Triclinic Ba2Sb3AsP2 from first principles

Ba2Sb3AsP2 was built from BaAs2P (C2/m; itself a constructed crystal) by replacing 75% of the As by Sb in an ordered pattern.

HSE06: hybrid DFT (VASP), gave the structure
r2SCAN: meta-GGA DFT (VASP), relaxed for itself
PET-OMAD-S: machine-learned potential, relaxed for itself

Computing times, on virtual CPUs of a shared AMD EPYC server
Method | k-points | One run
HSE06 (VASP) | 2×2×3 | 6.8 min on 6 CPUs
r2SCAN (VASP) | 6×6×9 | 4.1 min on 16 CPUs
PET-OMAD-S | n/a | under 1 s on 1 CPU
One run is the wall time to compute the 8-atom cell from scratch, at fixed geometry with those k-points, plus any analysis of its bands, orbitals and charges, which differs between methods. Semilocal runs correct the energies, forces and stresses of HSE06 (VASP) for a coarse k-mesh, and a single run's time leaves them out.

Spin-orbit coupling is left out of the properties listed below, though the crystal holds Sb. The formation energy's elemental references include orthorhombic P. The HSE06 k-mesh is coarse, which can put its gap about 0.05 eV off.

The crystal is triclinic (P1). Its primitive cell in fractional coordinates:
a, b, c = 7.409, 7.488, 5.209 Å; α, β, γ = 109.58°, 109.28°, 69.19°
P 0.3937 0.4195 0.9889
P 0.5856 0.5981 0.0302
Sb 0.8371 0.3617 0.755
Sb 0.6365 0.1582 0.2412
Sb 0.358 0.832 0.7284
As 0.169 0.6318 0.2553
Ba 0.1759 0.1836 0.3376
Ba 0.844 0.815 0.6634

Property | Method and value
Band gap (eV) | HSE06 gives 0.51, r2SCAN gives 0.27
Formation energy (eV/atom) | HSE06 gives −0.626, r2SCAN gives −0.667, PET-OMAD-S gives −0.532
Volume per atom (Å³) | HSE06 gives 30.89, r2SCAN gives 31.33, PET-OMAD-S gives 29.81
Bulk modulus (GPa) | PET-OMAD-S gives 35

In HSE06 the gap is indirect. PBEsol in the program VASP disagrees on the band gap, giving 0.00 eV.

At 0 K, PET-OMAD-S finds no imaginary vibration in a supercell of 64 atoms. Its HSE06 energy of mixing from BaAs2P and BaSb2P in the C2/m structure is +10 meV/atom.